Relaxed surfaces of KMg6AlGe3O14FH (P-1)

Miller indices refer to the conventional cell with roughly a = 5.3 Å, b = 9.2 Å, c = 13.0 Å, alpha = 90.0°, beta = 82.2°, gamma = 90.0°. A slab's termination, or an adsorbate's site, needn't be the most stable one. Unless it was free, the lattice is the bulk crystal's, which may come from another functional.

A (110) slab (6 Al, 6 F, 18 Ge, 6 H, 6 K, 36 Mg and 84 O atoms), relaxed in r2SCAN:
162
Lattice="10.6231 0 0 -0.8426 13.1006 0 0 0 29.6405" pbc="T T F"
O 5.939 2.586 7.779
K 4.047 0.827 7.914
H 2.536 10.422 8.068
O 1.302 12.053 8.179
O 2.763 9.508 8.31
F 8.034 9.417 8.362
Mg 1.091 8.644 8.75
Mg 6.416 8.573 8.812
O 4.847 7.447 8.943
O 10.142 7.458 8.922
Ge 6.722 3.425 8.993
O 1.525 5.208 8.993
O 6.953 5.185 8.962
Mg 3.265 6.341 9.105
Mg 8.552 6.29 9.081
O 8.408 2.825 9.405
Ge 0.484 11.69 9.592
O 3.076 2.763 9.673
Ge 1.667 3.699 9.724
Mg 3.845 8.93 9.934
O 9.485 12.36 9.907
Mg 9.157 8.904 9.962
O 5.669 9.931 10.001
O 0.289 9.956 9.983
O 4.086 12.365 10.027
O 2.178 7.628 10.249
Al 5.597 11.601 10.193
Mg 5.815 6.294 10.338
O 7.517 7.61 10.284
Mg 0.453 6.505 10.423
O 0.358 2.915 10.502
O 5.925 3.14 10.594
O 4.004 5.273 10.554
O 9.437 5.301 10.585
Ge 9.3 3.567 10.664
Al 4.272 3.562 10.784
O 6.871 12.503 10.834
O 1.337 12.369 11.055
Ge 8.446 11.836 11.191
Ge 2.985 11.858 11.316
O 8.341 10.106 11.45
O 3.062 10.105 11.459
Mg 1.28 9.033 11.647
Mg 6.583 8.943 11.653
O -0.434 7.78 11.842
Mg 3.182 6.615 11.944
O 4.871 7.806 11.864
H 6.65 4.614 11.973
F 1.384 5.604 11.978
Mg 8.442 6.607 11.971
O 6.697 5.573 12.061
O 3.629 3.063 12.333
O 8.803 3.101 12.29
K 6.542 1.333 12.524
K 1.442 1.37 12.669
O 3.612 12.637 12.727
O 8.955 12.631 12.698
H 0.484 11.154 12.841
O 0.425 10.217 13.047
F 5.768 10.167 13.023
Mg 9.307 9.177 13.125
Mg 3.962 9.185 13.154
O 2.229 7.969 13.285
O 7.547 7.984 13.306
Mg 5.762 6.762 13.443
Mg 0.488 6.784 13.482
O 4.008 5.671 13.577
O 9.323 5.674 13.589
Ge 3.985 3.937 13.785
Ge 9.35 3.942 13.76
O 0.272 3.322 14.175
O 5.611 3.358 14.217
Ge 8.416 12.15 14.302
Al 3.134 12.158 14.342
O 8.385 10.431 14.512
O 3.14 10.432 14.553
O 1.541 12.853 14.578
O 6.856 12.9 14.606
Mg 6.637 9.33 14.671
Mg 1.376 9.394 14.667
O 4.909 8.148 14.827
O -0.437 8.167 14.814
O 8.24 3.415 15.035
Mg 3.096 6.921 14.974
Mg 8.459 6.984 14.97
O 2.931 3.461 15.063
O 1.333 5.883 15.087
O 6.71 5.884 15.128
Al 1.338 4.157 15.299
Ge 6.68 4.165 15.338
O 9.484 12.956 15.424
O 4.2 12.992 15.465
Ge 0.487 12.378 15.856
Ge 5.746 12.372 15.88
O 0.465 10.643 16.064
O 5.773 10.64 16.051
Mg 3.984 9.53 16.158
Mg 9.333 9.552 16.198
O 7.549 8.331 16.335
O 2.244 8.346 16.355
Mg 0.51 7.13 16.486
Mg 5.788 7.138 16.516
O 4.047 6.097 16.593
F 9.327 6.148 16.618
H 3.989 5.161 16.8
O 0.86 3.678 16.914
O 6.141 3.684 16.943
K 3.873 1.844 16.971
K 9.396 1.881 17.117
O 1.686 0.151 17.308
O 7.135 0.113 17.351
O 8.398 10.741 17.579
Mg 1.291 9.7 17.697
Mg 6.654 9.707 17.669
F 3.088 10.71 17.663
H 8.445 11.701 17.667
O -0.398 8.509 17.777
O 4.906 8.535 17.798
Mg 3.192 7.282 17.993
Mg 8.513 7.372 17.987
O 1.411 6.209 18.181
O 6.754 6.209 18.191
Ge 1.487 4.456 18.325
Ge 6.65 4.479 18.449
O 3.136 3.946 18.585
O 8.224 3.811 18.807
Al 0.201 12.753 18.857
O 10.013 0.075 19.047
Ge 5.796 12.748 18.977
O 4.957 0.299 19.138
O 0.469 11.041 19.086
O 5.658 11.014 19.056
Mg 4.019 9.81 19.217
Mg 9.281 10.02 19.303
Al 9.499 4.714 19.448
O 2.295 8.686 19.391
O 7.578 8.705 19.357
O 0.386 3.95 19.614
O 9.427 6.383 19.64
O 5.61 3.955 19.733
O 4.183 6.358 19.657
Mg 0.627 7.384 19.706
Mg 5.938 7.411 19.678
Ge 2.805 12.616 19.917
O 2.239 0.451 19.968
Ge 3.989 4.625 20.048
O 7.531 0.389 20.236
Mg 1.207 9.974 20.536
Mg 6.543 10.025 20.559
O 2.948 11.106 20.647
Ge 8.374 12.89 20.648
O -0.374 8.867 20.698
O 4.954 8.857 20.719
O 8.142 11.129 20.679
Mg 8.68 7.742 20.828
Mg 3.382 7.67 20.891
O 1.709 6.806 21.331
F 7.062 6.898 21.278
O 3.171 4.262 21.462
H 1.936 5.892 21.573
K 1.268 2.387 21.727
O 9.999 0.628 21.862

A (011) slab (8 Al, 8 F, 24 Ge, 8 H, 8 K, 48 Mg and 112 O atoms), relaxed in r2SCAN:
216
Lattice="10.617 0 0 -1.7484 15.915 0 0 0 30.6314" pbc="T T F"
H 2.586 4.692 6.705
O 3.27 4.233 7.204
O 8.655 3.556 7.504
H 1.68 10.674 7.621
O 0.151 5.656 8.333
Mg -0.064 14.631 8.279
Mg 5.292 14.596 8.306
O 5.414 5.894 8.393
O 7.107 10.567 8.419
Ge 9.18 4.845 8.498
O 2.121 10.759 8.471
O 1.528 13.617 8.479
O 6.867 13.594 8.509
Ge 3.851 5.166 8.594
O 2.446 0.384 8.716
O 7.764 0.377 8.741
O 8.133 6.246 8.842
Mg 8.649 2.123 8.965
O 2.731 6.435 9.013
Mg 3.223 2.055 9.259
Ge 6.801 11.969 9.297
Ge 1.496 12.126 9.424
K 4.428 9.376 9.537
Mg 2.298 15.294 9.496
Mg 7.592 15.254 9.517
K 8.99 9.198 9.57
O 3.977 3.847 9.732
Ge 1.129 6.122 9.732
Ge 6.603 6.129 9.693
O -1.223 14.453 9.788
O 4.064 14.486 9.79
O 4.86 1.233 9.995
O 10.184 1.222 9.972
O 9.349 3.885 9.962
O -0.118 11.811 9.968
O 5.186 11.881 10.034
Mg 1.304 0.297 10.53
Mg 6.656 0.339 10.508
Mg 5.694 3.004 10.524
O 6.272 7.601 10.523
Mg 0.361 2.997 10.576
O 0.676 7.564 10.56
O 7.825 12.212 10.728
Al -1.238 12.933 10.723
O 1.31 4.766 10.844
O 6.585 4.775 10.817
O 2.522 12.286 10.798
Al 4.118 12.998 10.767
O 2.18 2.113 11.066
O 7.456 2.122 11.13
F 1.332 15.361 11.223
F 6.642 15.361 11.252
Mg 8.336 3.949 11.631
Mg 3.042 3.955 11.605
Mg 9.255 1.15 11.84
Mg 3.986 1.122 11.876
O 2.875 8.754 12.039
O 8.205 8.807 12.132
F 3.958 5.619 12.166
F 9.25 5.619 12.228
Al 1.293 7.999 12.165
Al 6.654 8.001 12.199
O 0.435 0.23 12.43
O 5.751 0.238 12.443
O 4.822 2.993 12.351
O 10.165 2.963 12.416
O -0.842 13.3 12.416
O 4.498 13.326 12.461
Mg 0.417 4.89 12.809
Mg 5.732 4.9 12.803
O 5.558 9.255 12.785
O 0.296 9.276 12.883
Mg 1.289 2.004 13.121
Mg 6.616 2.015 13.092
K 6.674 11.793 13.051
K 1.352 11.842 13.169
O 1.306 6.626 13.253
O 6.623 6.627 13.272
Ge 3.959 8.94 13.367
Ge 9.306 8.963 13.439
Ge -1.298 14.668 13.356
Ge 4.041 14.693 13.392
O 2.184 3.878 13.504
O 7.483 3.884 13.528
O 3.068 1.125 13.67
O 8.389 1.135 13.692
Mg 3.026 5.804 13.962
Mg 8.34 5.799 13.997
O 2.447 14.387 14.1
O 7.749 14.396 14.127
Mg 9.275 2.946 14.303
Mg 3.956 2.961 14.272
O 3.436 10.403 14.279
O 8.764 10.428 14.326
O 3.954 7.582 14.481
O 9.268 7.583 14.521
O -0.473 4.831 14.736
O 4.83 4.836 14.709
Ge 1.349 15.625 14.684
Ge 6.673 15.653 14.724
O -0.229 14.858 14.762
O 5.077 14.913 14.815
O 0.418 2.095 14.926
O 5.713 2.107 14.891
H 1.274 9.118 14.991
Mg 0.436 6.708 15.112
Mg 5.738 6.718 15.116
H 6.622 9.165 15.084
H 5.718 1.406 15.547
Mg 1.288 3.863 15.52
Mg 6.602 3.853 15.515
H 0.449 1.453 15.64
O 1.306 8.476 15.705
O 6.628 8.464 15.741
O 5.515 11.573 15.816
O 2.197 5.74 15.895
O 7.511 5.735 15.922
Ge 3.92 10.833 15.907
Ge 9.243 10.861 15.948
O 0.204 11.628 15.869
O 3.072 2.988 16.11
O 8.387 2.989 16.15
O 3.577 0.142 16.306
Mg 3.065 7.625 16.328
O 8.905 0.168 16.352
Mg 8.384 7.61 16.36
O 2.844 12.09 16.505
O 8.145 12.099 16.531
Mg 4 4.772 16.635
Mg 9.315 4.767 16.669
O 3.952 9.436 16.94
O 9.272 9.446 16.962
O -0.46 6.693 17.127
O 4.858 6.687 17.103
Ge 3.035 1.607 17.192
Ge 6.552 11.793 17.239
Ge 8.381 1.631 17.265
Ge 1.274 11.818 17.276
O 0.418 3.945 17.378
O 5.718 3.944 17.36
Mg 0.435 8.567 17.511
Mg 5.725 8.556 17.54
K -1.377 14.644 17.462
K 3.919 14.693 17.58
O 1.427 1.295 17.749
O 6.782 1.316 17.847
Mg 1.307 5.681 17.823
Mg 6.609 5.671 17.829
O 2.176 7.608 18.216
O 1.288 10.341 18.202
O 6.589 10.333 18.189
O 0.818 13.186 18.216
O 6.094 13.16 18.171
O 7.518 7.578 18.28
Al 5.687 2.57 18.433
F 3.09 4.952 18.404
O 4.136 1.764 18.5
Al 0.431 2.572 18.466
F 8.383 4.952 18.466
O 9.466 1.817 18.592
Mg 3.086 9.421 18.791
Mg 8.355 9.449 18.756
Mg 4.005 6.622 19.001
Mg 9.298 6.616 19.026
F 3.951 11.125 19.38
F 9.26 11.125 19.408
O 4.885 8.449 19.501
O -0.456 8.457 19.566
O 0.414 5.805 19.788
O 5.755 5.796 19.814
O 8.07 14.2 19.833
Al 6.474 13.488 19.865
Al 1.214 13.553 19.908
O 2.768 14.274 19.904
O 1.047 3.007 20.072
O 6.068 2.969 20.108
Mg 1.363 7.574 20.056
Mg 6.647 7.567 20.108
Mg 5.685 10.232 20.124
Mg 0.42 10.274 20.101
O 7.48 9.338 20.637
O 5.406 14.605 20.598
O 2.991 6.686 20.67
O 2.156 9.349 20.659
O 0.093 14.675 20.663
O 1.198 12.033 20.843
O 6.528 12 20.842
Ge 0.594 4.449 20.899
Ge 5.737 4.442 20.938
O 8.364 6.724 20.9
K 7.912 1.195 21.095
K 3.35 1.373 21.062
Mg 3.001 11.232 21.114
Mg 8.294 11.192 21.136
Ge -1.521 14.36 21.208
Ge 3.791 14.517 21.335
Mg 9.117 8.516 21.373
O 9.61 4.136 21.619
Mg 3.692 8.448 21.666
O 4.208 4.325 21.79
O -0.723 10.187 21.916
O 4.576 10.194 21.891
Ge 8.49 5.405 22.038
Ge 3.16 5.726 22.133
O 3.725 12.892 22.123
O 5.234 0.004 22.213
O 6.927 4.677 22.238
O 9.064 12.869 22.153
O 8.471 15.727 22.161
O 1.572 4.915 22.299
Mg 5.301 11.89 22.325
Mg 0.039 11.855 22.353
H -1.705 15.812 23.01
O 3.686 7.015 23.127
O 9.071 6.338 23.428
H 9.754 5.879 23.927

A (021) slab (6 Al, 6 F, 18 Ge, 6 H, 6 K, 36 Mg and 84 O atoms), relaxed in r2SCAN:
162
Lattice="5.3085 0 0 1.8167 27.578 0 0 0 30.0456" pbc="T T F"
F 6.062 25.195 7.817
Mg 2.37 24.444 8.448
O 2.961 0.917 8.572
O 3.819 14.658 8.725
Al 1.489 0.152 8.909
O 3.953 23.418 8.857
O 2.442 12.117 9.046
O 1.165 14.948 9.126
O 1.864 21.355 9.241
O 3.187 26.083 9.159
Ge 2.434 13.802 9.268
Mg 5.506 22.333 9.273
O 0.308 1.284 9.366
H 1.552 20.447 9.375
Mg 4.943 25.035 9.551
Mg 4.152 11.297 9.766
Ge 4.058 0.742 9.909
Ge 5.004 14.641 10.029
O 5.373 19.11 10.091
O 6.631 23.954 10.125
O 4.358 5.186 10.211
O 5.708 10.206 10.202
K 1.311 3.767 10.381
K 2.386 17.942 10.525
Mg 2.953 22.586 10.468
Mg 1.991 9.094 10.608
O 5.029 12.942 10.558
O 5.845 26.704 10.556
O 3.618 8.055 10.753
Mg 1.351 11.751 10.988
O 4.768 21.811 11.011
O 3.472 1.899 11.118
Mg 2.282 25.605 11.065
F 2.4 13.595 11.195
O 4.527 15.766 11.201
Ge 3.81 6.358 11.256
O 3.094 10.788 11.423
Ge 4.946 20.075 11.427
O 4.04 24.617 11.558
H 1.304 0.606 11.826
Mg 4.687 9.409 11.803
O 2.174 5.947 11.932
Mg 5.739 23.355 11.974
O 3.15 27.243 12.013
O 3.4 19.673 12.17
O 1.191 8.647 12.33
O 2.202 22.403 12.366
Mg 4.913 26.232 12.424
Mg 4.158 12.489 12.48
Ge 4.01 1.873 12.794
O 0.325 2.558 12.799
O 4.781 6.518 12.81
O 6.046 19.974 12.791
Ge 1.158 6.972 12.896
O 5.868 11.483 12.907
Al 5.036 15.742 12.883
O 1.354 16.362 12.878
Al 2.274 20.753 12.94
O 6.671 25.155 12.916
Mg 2.145 10.224 13.34
Mg 3.099 23.96 13.296
O 3.982 0.271 13.448
O 4.937 14.065 13.441
O 2.941 2.974 13.633
O 3.921 9.34 13.672
F 4.876 23.132 13.797
O 4.022 16.683 13.945
Mg 2.268 26.814 13.863
Mg 1.281 13.082 13.994
H 3.946 8.46 14.068
O 3.094 12.006 14.224
Ge 1.352 2.494 14.265
Ge 2.367 16.309 14.262
O 4.011 25.735 14.341
O 1.755 7.009 14.547
O 2.671 20.733 14.687
Mg 4.843 10.755 14.796
Mg 5.77 24.636 14.757
O 1.333 0.861 14.859
O 2.251 14.641 14.893
K 4.894 19.263 14.912
K 3.96 5.185 15.133
O 1.294 9.808 15.152
Mg 4.011 13.694 15.25
O 2.213 23.588 15.187
Mg 4.901 27.391 15.289
O 0.874 3.716 15.359
O 1.79 17.44 15.498
O 6.659 26.291 15.704
Ge 1.178 8.14 15.783
O 5.76 12.443 15.821
Ge 2.193 21.955 15.78
H 4.908 15.989 15.978
O 4.832 7.766 16.1
Mg 2.264 11.366 16.052
F 3.978 1.317 16.249
Mg 3.094 25.212 16.183
O 4.932 15.109 16.374
O 5.913 21.475 16.412
O 3.916 10.383 16.605
O 4.871 24.177 16.597
Mg 0.446 0.489 16.75
Mg 1.4 14.225 16.706
Al 1.272 3.696 17.106
O 2.986 12.966 17.139
Ge 2.388 17.477 17.15
O 4 26.871 17.129
O 2.191 8.087 17.167
Al 3.818 8.707 17.163
O 4.073 17.931 17.235
O 3.221 21.89 17.246
O 2.808 4.474 17.255
Ge 4.844 22.576 17.252
Mg 4.695 11.96 17.565
Mg 5.758 25.794 17.621
O 1.343 2.045 17.68
O 2.355 15.802 17.716
O 5.454 4.776 17.876
O 2.212 24.784 18.032
Mg 3.115 1.094 18.072
O 1.372 18.502 18.113
Mg 4.167 15.039 18.243
H 2.241 23.843 18.219
O 6.63 27.41 18.488
Ge 3.908 4.374 18.619
O 5.76 13.661 18.623
O 4.326 8.682 18.844
Ge 5.044 18.09 18.79
F 1.145 10.854 18.851
O 5.382 22.55 18.928
O 4.086 2.638 19.035
Mg 3.08 26.421 18.981
Mg 2.195 12.698 19.057
O 5.235 16.393 19.293
Mg 1.555 15.355 19.438
K 1.159 6.506 19.52
O 3.825 11.506 19.487
O 4.826 25.323 19.489
Mg 0.593 1.863 19.578
K 2.235 20.682 19.664
O 3.145 14.243 19.843
O 4.496 19.262 19.835
O 2.223 0.495 19.921
O 3.481 5.338 19.955
Ge 3.85 9.808 20.017
Ge 4.796 23.707 20.137
Mg 4.702 13.151 20.28
Mg 5.727 26.992 20.495
H 1.993 4.001 20.67
O 3.237 23.165 20.679
Mg 3.348 2.116 20.773
O 1.681 3.093 20.804
Ge 1.112 10.647 20.778
O 2.381 9.501 20.92
O 2.175 25.943 20.887
O 1.103 12.331 21
Al 2.057 24.297 21.137
O 4.901 1.03 21.189
O 5.035 9.79 21.321
O 5.893 23.532 21.474
Mg 1.176 0.005 21.597
F 4.609 26.832 22.229
